Relaxed structures: P-6m2 TaN(10-10) on P4/mmm BaNb4O6(100)

4 cells of TaN(10-10) on 1 of BaNb4O6(100), with [1-213] along [010]; the film is strained by +2.1% and −0.6% in the plane and +0.0% along its normal. The learned potential PET-MAD placed the film on the substrate, for up to three pairs of terminations. DFT then relaxed up to 6 Å on each side of the interface, with the rest of the substrate held and the rest of the film rigid, and the same atoms of each slab alone.

The interface (3 Ba, 20 N, 12 Nb, 18 O and 20 Ta atoms), relaxed in r2SCAN+rVV10:
73
Lattice="4.1809 0 0 0 8.1947 0 0 0 38.4" pbc="T T F"
O 2.091 2.006 7.642
O 4.175 4.096 7.561
O 2.084 6.192 7.636
Nb 2.089 4.103 7.698
Ba 4.179 8.192 7.739
O 2.09 0 9.609
Nb 4.176 4.097 9.616
O 4.18 1.991 9.728
Nb 2.091 2.102 9.651
Nb 2.088 6.092 9.654
O 4.177 6.208 9.726
O 2.089 1.988 11.796
Nb 2.091 4.097 11.829
O 4.178 4.101 11.788
O 2.086 6.206 11.797
Ba 4.179 8.194 11.807
O 4.176 1.99 13.847
O 0.001 6.206 13.848
O 2.089 0 13.867
Nb 2.089 2.07 13.893
Nb 4.179 4.098 13.897
Nb 2.089 6.125 13.895
O 2.067 2.038 15.92
O 2.111 6.158 15.921
Ba 4.179 0.001 15.953
Nb 2.089 4.098 15.953
O 4.179 4.098 15.986
O 2.089 0.001 17.637
O 4.137 2.055 17.664
O 0.041 6.141 17.665
Nb 2.006 1.933 18.133
Nb 2.172 6.262 18.134
Nb 4.179 4.098 18.17
N 3.119 3.05 19.879
N 1.058 5.144 19.879
N 1.134 1.065 20.006
N 3.042 7.129 20.006
Ta 3.15 1.008 20.736
Ta 1.059 3.063 20.722
Ta 3.118 5.131 20.722
Ta 1.027 7.186 20.736
N 2.088 0 22.429
N 4.176 2.048 22.423
N 2.088 4.097 22.419
N 0.001 6.146 22.423
Ta 4.179 0 23.267
Ta 2.091 2.049 23.266
Ta 4.179 4.097 23.26
Ta 2.086 6.145 23.266
N 1.044 1.024 24.953
N 3.134 3.073 24.953
N 1.044 5.121 24.953
N 3.134 7.17 24.953
Ta 3.132 1.024 25.799
Ta 1.042 3.073 25.799
Ta 3.132 5.122 25.799
Ta 1.042 7.17 25.799
N 2.084 0.001 27.478
N 4.175 2.05 27.478
N 2.084 4.098 27.478
N 4.175 6.147 27.478
Ta 4.177 0.001 28.33
Ta 2.087 2.05 28.33
Ta 4.177 4.098 28.33
Ta 2.087 6.147 28.33
N 1.04 1.028 30.012
N 3.13 3.076 30.012
N 1.04 5.125 30.012
N 3.13 7.174 30.012
Ta 3.133 1.03 30.828
Ta 1.042 3.078 30.828
Ta 3.133 5.127 30.828
Ta 1.042 7.176 30.828

The slab of P4/mmm BaNb4O6(100) alone (3 Ba, 12 Nb and 18 O atoms), relaxed in r2SCAN+rVV10:
33
Lattice="4.1809 0 0 0 8.1947 0 0 0 24" pbc="T T F"
O 2.091 2.006 6.639
O 4.175 4.096 6.558
O 2.084 6.192 6.633
Nb 2.089 4.103 6.694
Ba 4.179 8.192 6.736
O 2.09 0 8.605
Nb 2.091 2.102 8.647
Nb 4.176 4.097 8.613
O 4.18 1.991 8.724
Nb 2.088 6.092 8.65
O 4.177 6.208 8.722
O 2.089 1.988 10.793
Nb 2.091 4.097 10.825
O 4.178 4.101 10.784
O 2.086 6.206 10.794
Ba 4.179 8.194 10.804
O 2.09 0.001 12.84
Nb 4.178 4.098 12.843
O 4.179 1.987 12.923
Nb 2.089 2.089 12.853
Nb 2.089 6.107 12.854
O 4.179 6.21 12.923
Ba 4.179 0 14.997
O 2.089 1.995 14.986
O 4.179 4.098 14.987
O 2.088 6.203 14.986
Nb 2.089 4.099 15.059
O 2.089 0.004 16.881
Nb 2.088 2.059 16.978
Nb 4.179 4.101 17.003
Nb 2.088 6.139 16.976
O 4.18 2.037 17.279
O 4.179 6.166 17.273

The strained slab of P-6m2 TaN(10-10) alone (20 N and 20 Ta atoms), relaxed in r2SCAN+rVV10:
40
Lattice="4.1809 0 0 0 8.1947 0 0 0 24" pbc="T T F"
N 1.041 1.024 6.64
N 3.131 3.072 6.64
N 1.041 5.121 6.64
N 3.131 7.17 6.64
Ta 3.131 1.024 7.229
Ta 1.041 3.073 7.23
Ta 3.131 5.121 7.229
Ta 1.041 7.17 7.229
N 4.176 2.047 8.993
N 2.085 4.096 8.993
N 4.176 6.145 8.993
N 2.085 8.194 8.993
Ta 2.086 2.047 9.817
Ta 4.176 4.096 9.817
Ta 2.086 6.145 9.817
Ta 4.176 8.193 9.817
N 1.04 1.023 11.511
N 3.131 3.072 11.511
N 1.04 5.12 11.511
N 3.131 7.169 11.511
Ta 3.129 1.024 12.357
Ta 1.038 3.072 12.357
Ta 3.129 5.121 12.357
Ta 1.038 7.17 12.357
N 2.08 0 14.036
N 4.171 2.049 14.036
N 2.08 4.098 14.036
N 4.171 6.146 14.036
Ta 4.174 0 14.888
Ta 2.083 2.049 14.888
Ta 4.174 4.098 14.888
Ta 2.083 6.146 14.888
N 1.036 1.027 16.57
N 3.127 3.075 16.57
N 1.036 5.124 16.57
N 3.127 7.173 16.57
Ta 3.129 1.029 17.386
Ta 1.039 3.077 17.386
Ta 3.129 5.126 17.386
Ta 1.039 7.175 17.386
